Relaxed surfaces of ScCa3Ni8O16 (Pm)

Miller indices refer to the conventional cell with roughly a = 8.8 Å, b = 3.0 Å, c = 10.3 Å, beta = 89.9°. A slab's termination, or an adsorbate's site, needn't be the most stable one. Unless it was free, the lattice is the bulk crystal's, which may come from another functional.

A (10-1) slab (6 Ca, 16 Ni, 32 O and 2 Sc atoms, net moment 19.9 μB), relaxed in r2SCAN with the first 25 atoms held:
56
Lattice="2.961 0 0 0 13.5822 0 0 0 28.9795" pbc="T T F"
Ca 0 8.059 11.755
O 1.48 9.883 11.755
O 0 0.981 12.108
O 1.48 3.551 12.297
Ni 0 11.02 12.401
O 0 5.692 12.492
O 1.48 12.224 12.802
Ni 1.48 0.528 13.37
O 1.48 7.752 13.509
Sc 0 3.759 13.91
Ni 0 6.599 14.18
O 0 10.244 14.201
O 1.48 2.232 14.4
O 0 0.039 14.572
O 1.48 5.175 14.778
Ni 1.48 9.062 14.894
Ca 1.48 11.904 15.207
O 0 7.959 15.571
Ni 0 1.575 15.717
O 0 3.459 16.211
Ni 1.48 4.637 16.626
O 1.48 9.945 16.604
O 1.48 1.085 17.03
O 0 12.254 17.019
O 0 5.799 17.213
O 0 2.632 7.767
O 0 6.002 7.868
Ni 1.48 1.535 8.293
Ca 1.48 4.365 8.38
O 0 0.388 8.674
Ni 0 7.229 9.066
O 0 9.078 9.438
Ni 1.48 10.25 9.858
O 1.48 2.079 10.127
O 0 4.397 10.309
O 1.48 6.845 10.332
O 0 11.49 10.351
Ca 1.48 13.309 10.47
Ni 0 2.651 11.148
Ni 1.48 5.175 11.345
Ca 1.48 7.608 17.346
Ni 0 10.458 17.776
Ni 1.48 13.011 17.993
Ca 0 2.332 18.633
O 1.48 4.173 18.691
O 0 8.772 18.795
O 1.48 11.342 18.918
O 0 0.007 19
Ni 0 5.406 19.135
O 1.48 6.53 19.612
Ni 1.48 8.426 20.048
O 1.48 1.618 20.503
Sc 0 11.272 20.586
Ni 0 0.461 20.85
O 1.48 9.997 21.095
O 1.48 12.837 21.292

A (101) slab (6 Ca, 16 Ni, 32 O and 2 Sc atoms, net moment 20.7 μB), relaxed in r2SCAN with the first 26 atoms held:
56
Lattice="2.961 0 0 0 13.5467 0 0 0 29.0986" pbc="T T F"
O 1.48 4.934 11.709
Sc 0 6.56 11.755
O 0 0.027 12.102
O 1.48 11.1 12.079
Ni 0 3.614 12.423
O 0 8.787 12.408
O 1.48 2.354 12.77
O 1.48 6.807 13.339
Ni 1.48 0.528 13.377
Ca 0 10.818 13.881
O 0 4.348 14.219
Ni 0 8.006 14.192
O 1.48 12.503 14.456
O 0 1.025 14.572
Ni 1.48 5.524 14.863
O 1.48 9.227 14.88
Ca 1.48 2.719 15.173
O 0 6.636 15.532
Ni 0 12.987 15.7
O 0 11.179 16.334
O 1.48 4.671 16.638
Ni 1.48 9.969 16.659
O 0 2.312 16.96
O 1.48 13.357 17.199
Ca 1.48 6.997 17.327
O 0 8.842 17.262
O 0 11.998 7.732
O 0 8.59 7.864
Ca 1.48 10.212 8.296
Ni 1.48 13.077 8.281
O 0 0.663 8.709
Ni 0 7.327 9.047
O 0 5.466 9.477
Ni 1.48 4.342 9.883
O 1.48 12.495 10.093
O 0 10.138 10.226
O 0 3.16 10.37
Ca 1.48 1.309 10.508
O 1.48 7.551 10.47
Ni 0 11.886 11.094
Ni 1.48 9.36 11.287
Ni 0 4.089 17.773
Ni 1.48 1.557 17.992
O 1.48 10.674 18.523
Sc 0 12.261 18.508
O 1.48 3.269 18.828
O 0 5.805 18.766
O 0 0.94 18.972
Ni 0 9.188 19.179
O 1.48 8.016 19.632
Ni 1.48 6.166 20.02
O 1.48 12.707 20.152
Ca 0 3.235 20.749
Ni 0 0.332 20.765
O 1.48 4.878 21.179
O 1.48 1.394 21.35

A (201) slab (9 Ca, 24 Ni, 48 O and 3 Sc atoms, net moment 31.7 μB), relaxed in r2SCAN with the first 33 atoms held:
84
Lattice="2.961 0 0 0 22.4022 0 0 0 28.7391" pbc="T T F"
O 1.48 21.428 11.831
Ni 1.48 9.913 11.949
Ni 0 12.408 12.467
O 0 0.965 12.561
O 0 9.019 12.82
Ca 1.48 15.315 12.921
O 1.48 6.851 13.115
O 0 4.241 13.219
O 1.48 11.324 13.199
Ni 1.48 18.351 13.174
O 0 19.602 13.226
Ni 0 21.517 13.162
O 0 17.095 13.412
Ca 1.48 2.401 13.641
O 0 13.677 13.962
Ni 1.48 5.171 14.186
Ni 0 7.74 14.289
O 1.48 21.421 14.703
Ca 0 10.515 14.834
O 1.48 18.477 15.057
O 0 1.478 15.225
O 0 6.031 15.157
O 1.48 8.699 15.311
Ni 1.48 13.773 15.329
O 1.48 15.698 15.296
Ni 0 17.003 15.342
O 1.48 3.825 15.624
Sc 0 20.014 15.587
O 1.48 11.951 15.887
Ni 1.48 0.436 16.006
Ni 0 2.931 16.524
O 0 13.89 16.617
O 0 21.943 16.877
O 1.48 0.603 7.668
O 0 10.137 8.428
Ni 0 22.064 8.383
Ca 1.48 2.454 8.927
O 1.48 20.955 8.925
O 0 4.211 9.007
Ni 1.48 5.539 9.053
O 0 6.749 9.094
O 0 13.437 9.248
Ni 0 8.625 9.251
Ca 1.48 11.577 9.31
O 0 0.813 10.005
Ni 1.48 14.308 10.085
Ca 0 20.21 10.554
O 1.48 8.431 10.661
O 0 15.371 10.923
Ni 0 17.204 10.946
O 1.48 5.506 11.013
O 0 10.965 11.143
O 1.48 2.772 11.206
Ni 0 4.086 11.231
O 1.48 18.427 11.159
Ni 1.48 0.865 11.293
Sc 0 6.994 11.565
O 1.48 13.294 11.709
Ca 1.48 5.927 16.957
O 1.48 19.827 17.142
Ni 0 12.038 17.201
O 1.48 1.862 17.286
Ni 1.48 8.881 17.299
O 0 10.143 17.413
O 0 17.179 17.504
O 0 7.628 17.604
Ca 1.48 15.252 17.829
O 0 4.254 17.92
Ni 1.48 18.214 18.289
Ni 0 20.714 18.279
O 1.48 11.963 18.61
Ca 0 1.096 19.092
O 1.48 21.612 19.122
Ni 1.48 4.152 19.226
O 0 19.029 19.167
O 0 14.417 19.44
O 1.48 6.012 19.502
Ni 0 7.252 19.541
O 1.48 8.829 19.627
Sc 0 10.679 19.603
O 1.48 2.597 19.966
Ni 1.48 13.344 20.046
O 1.48 9.808 20.761
O 0 12.392 20.764

A (001) slab (3 Ca, 8 Ni, 16 O and 1 Sc atoms, net moment 9 μB), relaxed in r2SCAN with the first 12 atoms held:
28
Lattice="2.961 0 0 0 8.8158 0 0 0 24.5835" pbc="T T F"
O 1.48 8.083 10.444
Ni 1.48 3.661 10.779
Ni 0 0.528 10.882
Ca 0 6.552 11.353
O 1.48 1.909 11.574
O 0 4.114 11.943
O 0 8.653 12.67
Sc 0 2.172 13.214
O 1.48 6.281 13.212
Ni 0 4.965 13.695
Ni 1.48 8.116 13.801
O 1.48 3.537 14.054
O 1.48 4.497 7.608
Ca 1.48 2.169 8.169
O 0 6.791 8.21
O 0 0.485 8.396
Ni 1.48 7.941 8.485
Ni 0 4.997 8.679
O 0 3.229 9.493
O 1.48 5.308 9.918
O 1.48 1.055 14.425
O 0 7.795 15.057
Ni 0 0.684 15.912
Ni 1.48 3.571 16.044
O 0 4.947 15.969
Ca 1.48 6.642 16.3
O 0 2.453 16.421
O 1.48 0.11 16.928

A (20-1) slab (9 Ca, 24 Ni, 48 O and 3 Sc atoms, net moment 32.3 μB), relaxed in r2SCAN with the first 36 atoms held:
84
Lattice="2.961 0 0 0 22.4451 0 0 0 29.3095" pbc="T T F"
Ca 0 21.818 11.936
O 1.48 15.584 11.953
O 1.48 7.564 12.148
Ni 1.48 18.951 12.405
Ni 0 16.453 12.929
O 0 5.522 12.966
Ca 1.48 13.59 13.344
O 0 19.778 13.345
O 0 9.275 13.512
O 0 2.188 13.619
Ni 0 7.33 13.602
Ni 1.48 10.524 13.557
O 1.48 22.048 13.701
O 0 11.808 13.77
O 1.48 17.677 13.797
Ca 1.48 4.072 14.084
O 0 15.167 14.382
Ni 1.48 1.266 14.633
Ni 0 21.148 14.686
O 1.48 7.254 15.001
Sc 0 18.356 15.275
O 1.48 10.595 15.441
O 0 0.416 15.608
O 0 4.947 15.71
Ni 0 11.873 15.719
O 1.48 13.142 15.743
Ni 1.48 15.111 15.722
O 1.48 19.967 15.681
O 1.48 2.619 16.002
Ca 0 8.854 15.985
O 1.48 17.045 16.197
Ni 1.48 5.987 16.454
Ni 0 3.488 16.978
O 0 15.003 17.015
Ca 1.48 0.626 17.393
O 0 6.814 17.394
O 0 2.89 8.026
O 1.48 6.237 8.118
Ni 0 7.06 8.931
O 0 18.578 8.884
Ca 1.48 4.191 9.137
O 0 2.08 9.22
Ni 1.48 0.732 9.351
O 0 21.957 9.406
O 1.48 8.169 9.622
O 0 15.277 9.6
Ni 0 20.104 9.658
Ca 1.48 17.156 9.863
O 0 5.69 10.378
Ni 1.48 14.421 10.443
O 1.48 20.21 10.97
Sc 0 8.702 11.159
Ni 0 11.574 11.228
O 1.48 1.135 11.304
O 0 13.409 11.277
O 1.48 10.297 11.36
O 1.48 3.642 11.543
Ni 0 2.383 11.612
O 0 17.891 11.648
Ni 1.48 5.612 11.664
Ni 0 16.828 17.642
Ni 1.48 20.005 17.699
O 1.48 4.66 17.791
O 0 18.753 17.751
O 0 11.794 17.91
O 0 21.27 17.939
O 1.48 8.978 18.005
Ca 1.48 13.685 18.219
O 0 2.206 18.393
Ni 1.48 10.726 18.414
Ni 0 7.916 18.924
O 1.48 16.733 18.967
Sc 0 5.247 19.432
Ni 1.48 2.343 19.697
O 1.48 6.836 19.719
O 0 14.374 19.844
O 1.48 0.438 19.894
Ni 0 21.689 19.892
O 1.48 20.39 20.005
Ca 0 18.205 20.174
O 1.48 4.107 20.257
Ni 1.48 15.434 20.462
O 1.48 19.599 21.201
O 0 16.272 21.271
